Relaxed surfaces of GeSc5Ta18S36 (P312)

Miller indices refer to the conventional cell with roughly a = 5.8 Å, c = 39.1 Å. A slab's termination, or an adsorbate's site, needn't be the most stable one. Unless it was free, the lattice is the bulk crystal's, which may come from another functional.

A (10-12) slab (3 Ge, 108 S, 15 Sc and 54 Ta atoms), relaxed in r2SCAN+rVV10 with the first 74 atoms held:
180
Lattice="5.7512 0 0 0 40.343 0 0 0 29.4375" pbc="T T F"
Sc 0 29.855 11.871
Ge 2.876 36.653 11.89
S 3.847 4.732 12.335
S 4.789 11.409 12.327
S 3.838 18.095 12.284
S 4.781 24.773 12.276
S 3.82 31.446 12.281
S 4.8 38.412 12.332
Ta 0 6.259 12.711
Ta 2.876 12.929 12.697
Ta 0 19.607 12.686
Ta 2.876 26.295 12.677
Ta 0 32.985 12.668
Ta 2.876 39.939 12.727
S 4.79 1.11 13.097
S 3.846 7.787 13.088
S 4.809 14.462 13.093
S 3.818 21.142 13.072
S 4.78 27.816 13.076
S 3.833 34.484 13.059
Sc 2.876 16.072 13.498
Sc 0 22.757 13.488
S 0.963 4.33 13.915
S 1.905 11.006 13.909
S 0.943 17.68 13.913
S 1.933 24.361 13.893
S 0.97 31.035 13.895
S 1.918 37.999 13.955
Ta 2.876 5.84 14.318
Ta 0 12.528 14.309
Ta 2.876 19.215 14.299
Ta 0 25.895 14.288
Ta 2.876 32.564 14.274
Ta 0 39.502 14.329
S 1.932 0.696 14.725
S 0.943 7.375 14.705
S 1.905 14.05 14.708
S 0.962 20.727 14.701
S 1.913 27.413 14.657
S 0.967 34.077 14.656
Sc 0 2.289 15.126
Sc 2.876 8.977 15.117
S 3.818 3.914 15.545
S 4.809 10.594 15.524
S 3.846 17.268 15.528
S 4.788 23.946 15.521
S 3.837 30.631 15.479
S 4.785 37.592 15.551
Ta 0 5.447 15.931
Ta 2.876 12.127 15.92
Ta 0 18.796 15.906
Ta 2.876 25.467 15.892
Ta 0 32.138 15.879
Ta 2.876 39.103 15.94
S 4.781 0.284 16.339
S 3.839 6.96 16.333
S 4.789 13.647 16.29
S 3.846 20.324 16.283
S 4.809 26.997 16.287
S 3.827 33.668 16.263
Sc 2.876 28.625 16.697
Ge 0 35.424 16.716
S 0.963 16.865 17.11
S 1.906 23.543 17.103
S 0.944 30.216 17.108
S 0.971 3.503 17.161
S 1.913 10.179 17.153
S 1.924 37.182 17.159
Ta 2.876 5.029 17.538
Ta 0 11.699 17.524
Ta 2.876 18.377 17.512
Ta 0 25.065 17.503
Ta 2.876 31.755 17.495
Ta 0 38.71 17.553
S 0.616 34.418 7.246
S 1.933 25.862 7.335
S 1.013 19.179 7.372
S 1.935 39.519 7.384
S 2.088 15.426 7.661
S 0.68 8.883 7.955
S 1.047 22.259 7.987
S 1.862 29.095 8.107
Ta 0.356 0.585 8.169
S 1.898 2.427 8.202
Ta 0.244 14.116 8.212
Ta 2.808 20.623 8.162
Ta 0.308 27.441 8.155
Ta 2.686 34.058 8.267
Ta 2.561 7.514 8.356
Sc 0.362 17.181 8.731
Sc 2.687 23.952 8.749
S 3.876 5.592 8.962
S 4.639 12.264 8.979
S 3.891 32.198 8.95
S 3.951 18.701 9.092
S 4.725 25.528 9.064
S 4.739 39.187 9.105
Ta 0.019 20.357 9.401
Ta 2.824 27.106 9.407
Ta 2.834 0.379 9.502
Ta 2.757 13.847 9.543
Ta 0.08 33.767 9.508
Ta 5.738 7.174 9.628
S 3.91 35.405 9.721
S 4.763 1.924 9.847
S 3.97 21.976 9.817
S 4.717 28.635 9.821
S 3.759 8.74 9.95
S 4.745 15.338 9.89
Sc 0.037 10.231 10.145
Sc 2.819 3.558 10.221
S 0.979 31.834 10.633
S 0.929 5.171 10.699
S 1.909 11.851 10.667
S 1.016 18.487 10.743
S 1.892 25.161 10.732
S 1.906 38.81 10.74
Ta 2.94 20.008 11.036
Ta 2.896 33.364 11.049
Ta 2.844 6.728 11.128
Ta 5.718 13.384 11.097
Ta 5.726 26.689 11.055
Ta 0.002 40.339 11.109
S 0.989 21.524 11.415
S 1.927 28.22 11.449
S 0.953 34.925 11.435
S 1.917 1.522 11.528
S 1.876 14.908 11.503
S 0.93 8.261 11.593
S 0.943 6.547 17.944
S 1.955 13.212 17.93
S 0.946 19.932 17.898
S 1.856 26.626 17.883
S 0.968 33.252 17.914
S 1.928 40.237 17.935
Sc 0.04 14.807 18.416
Sc 2.877 21.535 18.431
S 3.82 3.066 18.7
S 4.805 9.741 18.705
S 3.868 16.449 18.74
S 3.917 29.786 18.708
S 4.709 36.738 18.785
S 4.798 23.219 18.904
Ta 2.747 24.691 19.043
Ta 5.743 4.588 19.115
Ta 2.867 11.256 19.124
Ta 0.048 31.307 19.076
Ta 0.05 17.977 19.169
Ta 2.8 38.272 19.17
S 3.912 19.506 19.525
S 4.637 26.249 19.473
S 3.868 32.807 19.54
S 3.797 6.078 19.609
S 4.819 12.728 19.625
S 4.758 39.791 19.587
S 1.984 9.165 20.137
S 1.088 29.244 20.111
Sc 2.864 1.097 20.196
S 0.884 2.583 20.233
Sc 5.74 7.715 20.218
S 0.958 15.918 20.44
S 1.88 36.193 20.412
Ta 2.541 17.694 20.455
S 1.974 22.855 20.524
Ta 0.321 37.843 20.46
Ta 2.691 4.083 20.626
Ta 0.274 10.751 20.631
Ta 0.424 24.652 20.551
Ta 2.858 30.814 20.68
S 0.864 5.587 21.25
S 2.014 12.21 21.217
S 0.999 19.168 21.235
Sc 5.154 28.014 21.239
S 0.929 32.188 21.26
S 1.912 39.401 21.306
Ge 2.863 33.384 21.67
S 3.675 2.644 22.086
S 4.996 9.305 22.076
S 0.591 26.12 22.322
S 3.778 29.631 22.437

A (10-10) slab (3 Ge, 108 S, 15 Sc and 54 Ta atoms), relaxed in r2SCAN+rVV10 with the first 78 atoms held:
180
Lattice="5.7512 0 0 0 39.0938 0 0 0 29.8642" pbc="T T F"
S 4.785 1.813 12.439
Ta 2.876 3.374 12.443
Ta 2.876 9.843 12.443
S 0.97 11.417 12.431
S 4.781 14.739 12.431
Ta 2.876 16.313 12.443
Ta 2.876 22.781 12.443
S 0.97 24.355 12.431
S 4.781 27.676 12.431
Ta 2.876 29.25 12.443
Ta 2.876 35.72 12.443
S 0.967 37.28 12.439
S 4.781 4.949 12.453
S 0.971 8.271 12.455
S 4.781 17.886 12.454
S 0.97 21.207 12.454
S 4.78 30.823 12.455
S 0.97 34.144 12.453
Ge 0 0 14.103
S 1.924 1.813 14.098
Ta 0 3.391 14.103
S 1.914 4.949 14.088
S 3.838 8.271 14.086
Ta 0 9.833 14.103
S 3.818 11.417 14.099
Sc 0 13.071 14.103
S 1.933 14.739 14.098
Ta 0 16.322 14.103
S 1.913 17.886 14.087
S 3.838 21.207 14.087
Ta 0 22.772 14.103
S 3.818 24.355 14.098
Sc 0 26.022 14.103
S 1.933 27.676 14.099
Ta 0 29.26 14.103
S 1.913 30.823 14.086
S 3.837 34.144 14.088
Ta 0 35.703 14.103
S 3.827 37.28 14.098
S 4.794 1.813 15.772
Ta 2.876 3.363 15.763
S 4.807 4.949 15.768
Sc 2.876 6.592 15.763
S 0.942 8.271 15.768
Ta 2.876 9.852 15.763
S 0.963 11.417 15.779
S 4.789 14.739 15.779
Ta 2.876 16.303 15.763
S 4.809 17.886 15.768
Sc 2.876 19.547 15.763
S 0.943 21.207 15.768
Ta 2.876 22.791 15.763
S 0.962 24.355 15.779
S 4.788 27.676 15.779
Ta 2.876 29.242 15.763
S 4.809 30.823 15.768
Sc 2.876 32.501 15.763
S 0.944 34.144 15.768
Ta 2.876 35.731 15.763
S 0.958 37.28 15.772
S 1.909 1.813 17.42
Ta 0 3.374 17.423
S 1.905 4.949 17.433
S 3.847 8.271 17.435
Ta 0 9.843 17.423
S 3.846 11.417 17.411
S 1.905 14.739 17.412
Ta 0 16.313 17.423
S 1.905 17.886 17.435
S 3.846 21.207 17.435
Ta 0 22.781 17.423
S 3.846 24.355 17.412
S 1.906 27.676 17.411
Ta 0 29.25 17.423
S 1.904 30.823 17.435
S 3.846 34.144 17.433
Ta 0 35.72 17.423
S 3.842 37.28 17.42
S 3.833 11.494 7.335
S 1.91 14.671 7.334
S 3.841 24.423 7.334
S 1.918 27.6 7.335
S 3.847 8.168 7.352
S 1.881 17.991 7.361
S 3.871 21.103 7.361
S 1.905 30.926 7.352
Ta 5.411 9.757 7.756
Ta 0.319 16.396 7.758
Ta 5.432 22.697 7.758
Ta 0.34 29.336 7.756
S 4.775 1.771 9.043
S 4.787 4.949 9.043
Sc 2.868 13.08 8.999
Sc 2.883 26.014 8.999
S 0.965 34.145 9.043
S 0.976 37.322 9.043
S 1.022 8.246 9.114
Ta 2.915 9.828 9.085
S 0.97 11.398 9.11
S 4.769 14.755 9.113
Ta 2.831 16.335 9.076
S 4.72 17.915 9.119
S 1.031 21.179 9.119
Ta 2.921 22.759 9.076
S 0.982 24.338 9.113
S 4.781 27.695 9.11
Ta 2.836 29.266 9.085
S 4.73 30.847 9.114
Ge 2.876 0 9.281
Ta 3.046 3.346 9.474
Ta 2.705 35.748 9.474
Sc 5.684 6.561 10.717
Sc 0.067 32.533 10.717
S 1.877 1.683 10.838
Ta 0.029 3.349 10.766
S 1.906 4.998 10.818
S 3.796 8.269 10.799
Ta 5.739 9.848 10.781
S 3.82 11.425 10.795
S 1.927 14.738 10.791
Ta 0.003 16.309 10.778
S 1.942 17.896 10.796
Sc 0 19.547 10.78
S 3.809 21.198 10.796
Ta 5.749 22.785 10.778
S 3.824 24.356 10.791
S 1.931 27.669 10.795
Ta 0.012 29.246 10.781
S 1.955 30.825 10.799
S 3.845 34.096 10.818
Ta 5.722 35.744 10.766
S 3.874 37.411 10.838
Ge 2.876 0 19.044
S 4.771 4.95 19.023
S 0.95 11.473 19.028
S 4.774 14.689 19.024
S 4.678 17.929 19.015
S 1.073 21.165 19.015
S 0.977 24.405 19.024
S 4.802 27.621 19.028
S 0.98 34.144 19.023
S 4.793 1.808 19.059
Ta 2.865 3.398 19.095
S 1.03 8.19 19.076
Ta 2.839 9.855 19.101
Ta 2.873 16.302 19.123
Ta 2.878 22.792 19.123
Ta 2.912 29.239 19.101
S 4.721 30.904 19.076
Ta 2.886 35.695 19.095
S 0.958 37.286 19.059
Sc 2.864 13.081 19.217
Sc 2.887 26.013 19.217
Ta 5.602 9.838 20.414
Ta 0.119 16.322 20.419
Ta 5.632 22.771 20.419
Ta 0.149 29.256 20.414
Sc 0 19.547 20.491
Sc 5.564 6.583 20.682
Sc 0.188 32.511 20.682
S 1.836 1.798 20.772
Ta 5.677 3.37 20.757
S 1.849 4.978 20.771
S 3.83 11.439 20.828
S 1.896 14.735 20.841
S 3.855 24.359 20.841
S 1.921 27.655 20.828
S 3.902 34.116 20.771
Ta 0.074 35.724 20.757
S 3.915 37.296 20.772
S 3.825 8.304 20.906
S 1.927 30.79 20.906
S 1.813 17.92 20.967
S 3.938 21.174 20.967
Ta 3.185 3.306 22.1
Ta 2.566 35.788 22.1
S 4.753 1.731 22.522
S 4.796 5.05 22.502
S 0.955 34.044 22.502
S 0.998 37.363 22.522

A (10-13) slab (3 Ge, 108 S, 15 Sc and 54 Ta atoms), relaxed in r2SCAN+rVV10 with the first 92 atoms held:
180
Lattice="5.7512 0 0 2.8756 41.852 0 0 0 30.6658" pbc="T T F"
S 4.781 1.656 11.686
Ta 2.876 20.696 11.843
Ta 5.751 34.562 11.81
Ta 5.751 6.831 11.876
S 1.933 25.854 12.032
S 4.809 11.991 12.065
S 4.8 39.991 12.102
S 3.839 8.288 12.449
S 6.714 22.151 12.416
S 3.833 36.006 12.371
Ta 2.876 13.468 12.635
Ta 5.751 27.332 12.602
Ta 2.876 41.463 12.671
S 3.846 18.62 12.839
S 6.721 32.483 12.804
S 0.971 4.758 12.873
S 7.664 28.797 13.144
S 1.914 1.072 13.213
S 4.789 14.935 13.178
Ta 2.876 6.231 13.423
Ta 5.751 20.094 13.39
Ta 2.876 33.959 13.357
S 1.913 11.391 13.635
S 4.788 25.254 13.602
S 7.669 39.394 13.666
S 3.846 21.568 13.941
S 6.718 35.418 13.911
S 0.97 7.705 13.974
Ta 2.876 26.722 14.146
Ta 5.751 12.858 14.179
Ta 5.751 40.844 14.211
S 3.837 31.899 14.331
S 3.838 4.176 14.397
S 6.714 18.037 14.364
S 1.933 14.335 14.748
S 4.809 28.197 14.715
S 4.807 0.472 14.782
Ta 2.876 19.493 14.937
Ta 5.751 33.35 14.902
Ta 5.751 5.629 14.971
S 1.906 24.671 15.127
S 4.781 10.808 15.161
S 4.785 38.805 15.206
Sc 5.751 15.888 15.337
Sc 2.876 29.767 15.31
Sc 2.876 2.009 15.364
S 3.818 7.11 15.532
S 6.694 20.973 15.498
S 3.827 34.825 15.46
Ta 2.876 12.274 15.733
Ta 5.751 26.137 15.7
Ta 2.876 40.261 15.766
S 3.818 17.437 15.934
S 6.695 31.3 15.901
S 0.942 3.575 15.968
Sc 5.751 8.653 16.127
Sc 2.876 22.529 16.098
Ge 5.751 36.517 16.112
S 4.781 13.74 16.306
S 1.904 27.602 16.272
S 4.781 41.73 16.338
Ta 2.876 5.053 16.528
Ta 5.751 18.918 16.495
Ta 2.876 32.784 16.463
S 1.933 10.213 16.718
S 4.809 24.076 16.685
S 7.675 38.213 16.755
S 6.709 34.228 17.024
S 0.963 6.51 17.102
S 3.838 20.373 17.068
Ta 5.751 11.69 17.287
Ta 2.876 25.554 17.254
Ta 5.751 39.685 17.323
S 3.847 2.98 17.526
S 6.722 16.842 17.491
S 3.846 30.705 17.456
S 1.913 13.157 17.831
S 4.789 27.019 17.796
S 7.665 41.146 17.865
Ta 2.876 18.316 18.043
Ta 5.751 32.18 18.01
Ta 5.751 4.453 18.076
S 4.789 9.613 18.288
S 1.912 23.476 18.254
S 4.794 37.615 18.319
S 3.846 5.927 18.627
S 6.722 19.79 18.594
S 3.842 33.639 18.563
Ta 2.876 11.079 18.831
Ta 5.751 24.944 18.798
Ta 2.876 39.065 18.864
S 6.713 30.121 18.984
S 7.682 41.662 7.318
S 3.858 6.502 8.075
S 6.743 20.304 8.066
Ta 3.221 1.116 8.251
S 4.778 2.922 8.507
S 4.776 13.118 8.845
S 1.906 26.956 8.816
Ta 5.424 7.842 9.026
Ta 2.531 21.697 9.002
S 4.739 41.12 8.991
S 6.684 23.449 9.204
S 3.829 9.604 9.256
Ta 5.718 0.748 9.548
S 6.635 33.642 9.562
S 1.023 5.934 9.746
S 3.882 19.783 9.726
Ta 6.042 28.262 9.749
Ta 3.157 14.411 9.79
S 7.631 30.073 9.837
S 4.715 16.249 9.881
S 1.888 2.245 10.082
Ta 5.776 21.268 10.236
Ta 2.91 7.419 10.272
S 1.809 12.528 10.534
S 4.689 26.386 10.501
Sc 5.692 3.798 10.644
Ta 2.592 34.992 10.557
S 7.638 40.563 10.562
Sc 5.888 31.55 10.723
S 6.725 36.705 10.712
Sc 2.935 17.662 10.779
S 3.854 22.746 10.839
S 0.98 8.886 10.878
Ta 5.697 14.046 11.012
Ta 2.829 27.906 10.985
Ta 2.865 0.188 11.111
S 3.803 5.351 11.323
S 6.691 19.199 11.281
S 3.861 33.018 11.253
Sc 2.928 10.416 11.416
Sc 5.807 24.279 11.381
S 1.806 15.545 11.612
S 4.703 29.413 11.558
Ge 2.73 38.397 11.56
S 1.017 2.344 19.041
S 3.902 16.228 18.978
S 1.947 26.416 19.346
S 4.792 12.588 19.38
S 4.767 40.61 19.439
Ta 5.723 17.727 19.628
Ta 2.893 31.558 19.585
Ta 2.837 3.87 19.663
S 4.709 22.857 19.84
S 1.824 9.018 19.894
Sc 2.787 14.174 19.927
S 7.63 36.95 19.879
Sc 5.591 0.247 19.979
Sc 5.819 27.985 19.997
S 3.846 19.274 20.147
S 6.682 33.069 20.127
Ta 6.031 38.598 20.123
S 0.972 5.43 20.177
Ta 5.697 10.539 20.446
Ta 2.836 24.367 20.413
S 3.859 29.49 20.544
Ge 2.865 34.451 20.615
Sc 3.017 6.867 20.714
Sc 5.891 20.711 20.693
S 3.838 1.779 20.81
S 6.721 15.614 20.753
Ta 2.715 17.253 20.845
Ta 5.588 3.417 20.876
S 1.817 12.05 20.921
S 4.692 25.888 20.897
S 7.736 39.985 21.1
Ta 5.792 30.965 21.173
S 4.746 8.362 21.633
S 1.878 22.196 21.568
Ta 6.047 24.015 21.646
Ta 3.188 10.184 21.684
S 3.924 32.426 21.744
S 3.786 4.76 21.831
S 6.66 18.594 21.8
S 6.707 28.798 22.165
Ta 2.588 30.529 22.417
S 4.769 11.549 22.596
S 1.913 25.319 22.578
S 6.756 31.866 23.362

A (10-12) slab (3 Ge, 108 S, 15 Sc and 54 Ta atoms), relaxed in r2SCAN+rVV10 with the first 82 atoms held:
180
Lattice="5.7512 0 0 0 40.343 0 0 0 30.2394" pbc="T T F"
Sc 0 2.289 11.923
Sc 2.876 8.977 11.914
S 3.818 3.914 12.343
S 4.809 10.594 12.322
S 3.846 17.268 12.326
S 4.788 23.946 12.318
S 3.837 30.631 12.276
S 4.785 37.592 12.349
Ta 0 5.447 12.728
Ta 2.876 12.127 12.717
Ta 0 18.796 12.703
Ta 2.876 25.467 12.69
Ta 0 32.138 12.676
Ta 2.876 39.103 12.738
S 4.781 0.284 13.136
S 3.839 6.96 13.13
S 4.789 13.647 13.088
S 3.846 20.324 13.081
S 4.809 26.997 13.085
S 3.827 33.668 13.061
Sc 2.876 28.625 13.494
Ge 0 35.424 13.513
S 0.963 16.865 13.908
S 1.906 23.543 13.9
S 0.944 30.216 13.905
S 0.971 3.503 13.958
S 1.913 10.179 13.951
S 1.924 37.182 13.956
Ta 2.876 5.029 14.335
Ta 0 11.699 14.321
Ta 2.876 18.377 14.31
Ta 0 25.065 14.3
Ta 2.876 31.755 14.292
Ta 0 38.71 14.351
S 0.97 6.557 14.712
S 1.933 13.232 14.717
S 0.943 19.912 14.696
S 1.904 26.586 14.7
S 0.958 33.254 14.683
S 1.914 40.224 14.721
Sc 0 14.842 15.122
Sc 2.876 21.527 15.112
S 3.838 3.1 15.539
S 4.781 9.776 15.533
S 3.818 16.45 15.537
S 4.809 23.131 15.517
S 3.846 29.805 15.519
S 4.794 36.769 15.578
Ta 0 4.61 15.941
Ta 2.876 11.298 15.932
Ta 0 17.986 15.923
Ta 2.876 24.665 15.912
Ta 0 31.334 15.898
Ta 2.876 38.272 15.952
S 3.818 6.145 16.329
S 4.781 12.82 16.332
S 3.838 19.497 16.325
S 4.789 26.183 16.281
S 3.842 32.847 16.28
S 4.807 39.809 16.349
Sc 2.876 1.059 16.75
Sc 0 7.747 16.741
S 1.933 9.364 17.148
S 1.912 22.716 17.145
S 0.961 29.401 17.103
S 0.942 2.684 17.169
S 0.97 16.039 17.152
S 1.909 36.362 17.175
Ta 0 10.897 17.544
Ta 2.876 17.566 17.53
Ta 0 24.237 17.516
Ta 2.876 30.908 17.503
Ta 2.876 4.217 17.555
Ta 0 37.873 17.564
S 1.913 12.417 17.914
S 0.97 19.094 17.907
S 1.934 25.768 17.911
S 0.951 32.438 17.887
S 0.963 5.731 17.957
S 1.905 39.397 17.963
Sc 0 27.396 18.321
Ge 2.876 34.194 18.34
S 0.991 18.387 7.387
S 1.883 25.066 7.368
S 0.939 31.782 7.382
S 1.858 28.276 8.009
Ta 0.264 26.474 8.133
Ta 2.53 19.879 8.159
S 0.931 21.641 8.158
Ta 2.517 33.42 8.195
S 0.908 35.01 8.156
Ge 2.778 37.773 8.319
Sc 0.15 29.863 8.766
S 3.845 4.703 8.983
S 4.775 11.341 8.991
S 3.872 31.449 9.04
S 4.903 38.429 9.027
S 3.88 18.059 9.096
S 4.669 24.692 9.098
Ta 0.022 19.593 9.431
Ta 2.82 26.265 9.399
Ta 0.029 32.986 9.476
S 4.716 14.574 9.658
S 4.902 1.201 9.834
Ta 5.406 6.139 9.782
S 3.821 7.922 9.848
Ta 3.161 12.738 9.78
S 4.681 27.839 9.793
S 3.871 34.529 9.843
Ta 3.136 39.889 9.792
S 3.852 21.131 9.863
Sc 0.057 22.719 10.225
Sc 2.934 16.078 10.391
S 1.015 4.324 10.711
S 1.808 10.957 10.737
S 0.937 17.659 10.71
S 1.927 24.364 10.713
S 0.984 31.03 10.741
S 1.894 37.964 10.732
Ta 5.693 12.515 11.039
Ta 2.91 5.854 11.078
Ta 2.876 19.207 11.092
Ta 5.727 25.892 11.059
Ta 2.882 32.568 11.066
Ta 5.745 39.509 11.147
S 1.91 27.412 11.432
S 1.927 0.72 11.547
S 0.972 7.376 11.505
S 1.806 14.072 11.462
S 0.95 20.716 11.498
S 0.967 34.089 11.473
S 3.902 15.604 18.7
S 3.847 2.284 18.812
S 4.793 8.959 18.812
S 4.707 22.284 18.793
S 3.85 28.99 18.752
S 4.791 35.956 18.771
Ta 0.049 30.524 19.137
Ta 0.04 3.796 19.186
Ta 2.852 10.482 19.177
Ta 5.723 17.166 19.172
Ta 2.829 23.849 19.189
Ta 2.864 37.491 19.19
S 3.873 5.314 19.498
S 4.782 12.032 19.521
S 3.845 18.763 19.508
S 4.688 25.412 19.494
S 3.89 32.045 19.538
S 4.771 39.016 19.501
Sc 2.787 13.677 19.876
Sc 0.139 20.252 19.885
S 1.046 1.818 20.394
Ta 2.715 16.838 20.437
S 0.959 28.467 20.381
S 1.835 35.533 20.431
S 1.812 8.553 20.458
S 0.969 15.2 20.533
Ta 0.293 23.64 20.456
Ta 2.538 30.26 20.47
S 1.877 21.825 20.585
Ta 2.852 3.425 20.82
Ta 5.701 10.135 20.842
Ta 5.673 37.062 20.798
S 1.002 5.049 21.138
S 1.802 11.707 21.123
S 0.908 18.278 21.231
S 1.908 25.042 21.235
S 1.844 38.619 21.202
S 0.962 31.678 21.256
Sc 3.071 6.536 21.454
Sc 5.557 40.197 21.508
Ta 5.62 3.133 22.071
Ta 3.145 9.93 22.101
S 4.751 35.047 22.118
Ta 3.181 36.674 22.087
S 3.863 1.506 22.221
S 4.745 8.141 22.265
S 3.818 4.585 22.844
S 4.746 11.388 22.836
S 4.792 38.272 22.898

A (11-22) slab (4 Ge, 144 S, 20 Sc and 72 Ta atoms), relaxed in r2SCAN+rVV10:
240
Lattice="9.9614 0 0 0 39.5146 0 0 0 26.3028" pbc="T T F"
S 1.687 8.065 6.745
S 4.802 4.572 7.182
S 1.689 2.121 7.331
S 8.345 2.5 7.31
S 1.68 35.988 7.534
S 4.979 36.083 7.544
S 8.321 36.106 7.531
Ta 0.259 9.641 7.913
Sc 3.103 6.408 7.999
Ta 3.155 9.619 7.96
S 8.41 11.283 8.03
Ta 6.65 9.621 8.084
S 4.954 11.345 8.09
Ge 9.839 0.737 8.235
S 1.691 11.501 8.212
S 3.366 17.822 8.182
S 6.718 17.86 8.16
S 0.081 17.963 8.222
Ta 3.246 3.436 8.647
Ta 0.188 3.574 8.599
Ta 6.575 3.579 8.578
S 6.685 14.842 8.638
S 0.084 14.88 8.641
Ta 1.719 22.895 8.641
Ta 5.013 22.943 8.629
Ta 8.421 22.875 8.612
S 4.893 8.023 8.691
S 3.361 14.768 8.735
S 8.504 8.111 8.752
Sc 8.335 19.542 8.845
S 6.783 24.63 8.847
S 0.082 24.636 8.938
S 3.314 24.677 8.892
S 1.707 31.235 9.031
S 8.34 31.177 9.014
S 5.042 28.399 9.091
S 5.03 31.354 9.087
Ta 0.022 36.286 9.283
Ta 3.303 36.327 9.279
Ta 6.667 36.288 9.271
Ta 1.726 16.505 9.396
Ta 4.993 16.525 9.39
Ta 8.411 16.469 9.39
S 1.684 28.163 9.423
S 3.396 21.364 9.506
S 6.691 21.416 9.539
S 8.34 28.066 9.507
S 0.09 21.377 9.577
Sc 3.325 32.945 9.747
Sc 5.063 13.382 9.754
Sc 5.088 26.097 9.768
S 1.651 38.005 10.039
S 5.007 37.998 10.011
S 8.31 37.98 10.044
S 0.079 5.328 10.18
S 3.292 5.257 10.237
S 6.645 5.312 10.154
Ta 0.001 29.826 10.208
Ta 3.366 29.854 10.202
Ta 6.737 29.88 10.187
S 6.629 2.135 10.44
Ta 5.015 10.092 10.374
Ta 8.364 10.128 10.352
Ta 1.741 10.167 10.363
S 4.997 34.835 10.445
S 8.314 34.795 10.4
S 9.959 2.09 10.489
S 1.664 34.832 10.465
S 3.341 2.075 10.59
Sc 0.081 26.671 10.606
Sc 8.358 6.981 11.041
S 0.045 11.832 11.056
S 3.38 11.847 11.123
S 6.695 11.83 11.091
S 1.724 18.345 11.06
S 5.063 18.348 11.061
S 8.347 18.338 11.07
Ta 3.358 23.361 11.126
Ta 6.747 23.362 11.127
Ta 0.068 23.358 11.173
Ta 1.659 3.759 11.312
Ta 4.989 3.825 11.307
Ta 8.331 3.791 11.262
S 8.338 15.242 11.537
S 1.743 15.256 11.542
S 0.111 8.736 11.567
S 3.342 8.706 11.562
S 6.662 8.724 11.608
S 5.051 15.255 11.558
Ge 5.004 0.339 11.811
Sc 3.398 20.126 11.76
S 1.735 25.083 11.893
S 8.369 25.081 11.877
S 0.063 31.626 11.89
S 3.356 31.638 11.923
S 6.658 31.633 11.888
S 5.054 25.04 11.952
Ta 5 36.643 12.138
Ta 1.674 36.665 12.132
Ta 8.317 36.654 12.126
Ta 0.056 16.969 12.221
Ta 3.399 16.933 12.274
Ta 6.699 16.941 12.265
S 3.374 28.494 12.301
S 6.668 28.51 12.288
S 1.72 21.97 12.403
S 5.064 21.981 12.379
S 8.365 21.971 12.368
S 0.047 28.526 12.356
Sc 8.332 33.414 12.558
Sc 0.061 13.714 12.662
S 0.017 38.302 12.905
S 3.317 38.324 12.947
S 6.676 38.327 12.909
S 1.663 5.567 13.026
S 5.019 5.58 13.033
Ta 8.338 30.197 13.048
S 8.315 5.545 13.064
Ta 1.715 30.195 13.062
Ta 5.016 30.216 13.054
Ta 0.035 10.555 13.249
Ta 6.696 10.576 13.241
S 3.335 35.226 13.239
Ta 3.357 10.573 13.254
S 0.038 35.19 13.269
S 6.644 35.203 13.277
S 1.696 2.443 13.394
S 8.298 2.446 13.356
S 4.997 2.468 13.398
Sc 5.042 27.056 13.64
Sc 3.351 7.356 13.745
S 5.028 12.245 13.947
S 0.084 18.789 13.924
S 3.384 18.799 13.935
S 6.701 18.8 13.9
S 1.687 12.26 14.014
S 8.354 12.276 14.002
Ta 1.719 23.829 14.037
Ta 8.38 23.837 14.029
Ta 5.036 23.802 14.082
Ta 0.02 4.128 14.164
Ta 3.336 4.117 14.177
Ta 6.655 4.105 14.171
S 1.678 9.138 14.415
S 5.044 9.144 14.413
S 8.337 9.132 14.38
S 0.073 15.73 14.351
S 3.389 15.689 14.426
S 6.716 15.688 14.41
Ge 0.024 0.917 14.492
Sc 8.379 20.644 14.543
S 0.07 25.515 14.745
S 1.682 32.047 14.694
S 5.091 32.034 14.736
S 8.323 32.065 14.741
S 3.357 25.529 14.766
S 6.724 25.514 14.76
Ta 0.009 36.945 14.996
Ta 3.351 36.979 15.041
Ta 6.64 37.011 14.991
Ta 5.049 17.412 15.13
Ta 1.767 17.409 15.176
Ta 8.339 17.41 15.177
S 0.083 22.422 15.242
S 3.367 22.432 15.233
S 6.705 22.425 15.243
S 1.714 28.94 15.212
S 5.026 28.938 15.247
S 8.36 28.923 15.18
Sc 3.377 33.789 15.262
Sc 5.062 14.099 15.697
S 8.322 38.695 15.712
S 6.645 5.938 15.837
S 4.978 38.681 15.814
S 0.017 5.935 15.858
S 3.333 5.975 15.902
Ta 6.721 30.603 15.939
Ta 0.034 30.678 15.929
S 1.649 38.635 15.862
Ta 3.383 30.642 15.95
Ta 1.756 10.89 16.115
Ta 4.981 10.944 16.095
Ta 8.347 10.916 16.101
S 5.06 35.442 16.123
S 1.664 35.458 16.149
S 8.273 35.513 16.066
S 0.027 2.772 16.291
S 3.33 2.791 16.258
S 6.632 2.765 16.264
Sc 0.107 14.673 16.534
Sc 0.082 27.388 16.549
Sc 8.305 7.825 16.556
S 5.071 19.393 16.725
S 3.359 12.704 16.796
S 1.71 19.354 16.764
S 8.376 19.406 16.797
S 6.665 12.607 16.88
Ta 0.013 24.245 16.913
Ta 3.43 24.302 16.913
Ta 6.707 24.265 16.907
Ta 8.284 4.443 17.023
Ta 1.686 4.482 17.032
Ta 5.002 4.485 17.02
S 0.049 9.416 17.215
S 0.061 12.372 17.212
S 6.688 9.535 17.272
S 3.359 9.593 17.289
S 5.063 16.134 17.365
S 8.295 16.093 17.41
S 1.802 16.14 17.456
Sc 3.354 21.228 17.458
S 8.341 26.002 17.568
S 3.523 32.659 17.55
S 9.873 32.747 17.612
Ta 0.033 17.827 17.674
Ta 3.44 17.895 17.691
Ta 6.699 17.875 17.662
S 1.704 25.928 17.665
S 5.065 25.89 17.662
Ta 1.594 37.191 17.725
Ta 5.169 37.196 17.704
Ta 8.227 37.334 17.656
Ge 4.859 0.519 18.068
S 5.062 22.807 18.081
S 1.737 22.91 18.143
S 8.347 22.948 18.121
S 6.672 29.269 18.091
S 9.935 29.425 18.213
Ta 1.669 31.149 18.219
S 3.429 29.487 18.272
Ta 8.136 31.151 18.343
Sc 8.084 34.362 18.304
Ta 5.24 31.129 18.39
S 3.34 4.665 18.772
S 9.96 4.688 18.759
S 6.661 4.783 18.768
S 3.364 38.27 18.992
S 6.67 38.65 18.971
S 9.783 36.199 19.121
S 6.668 32.705 19.558
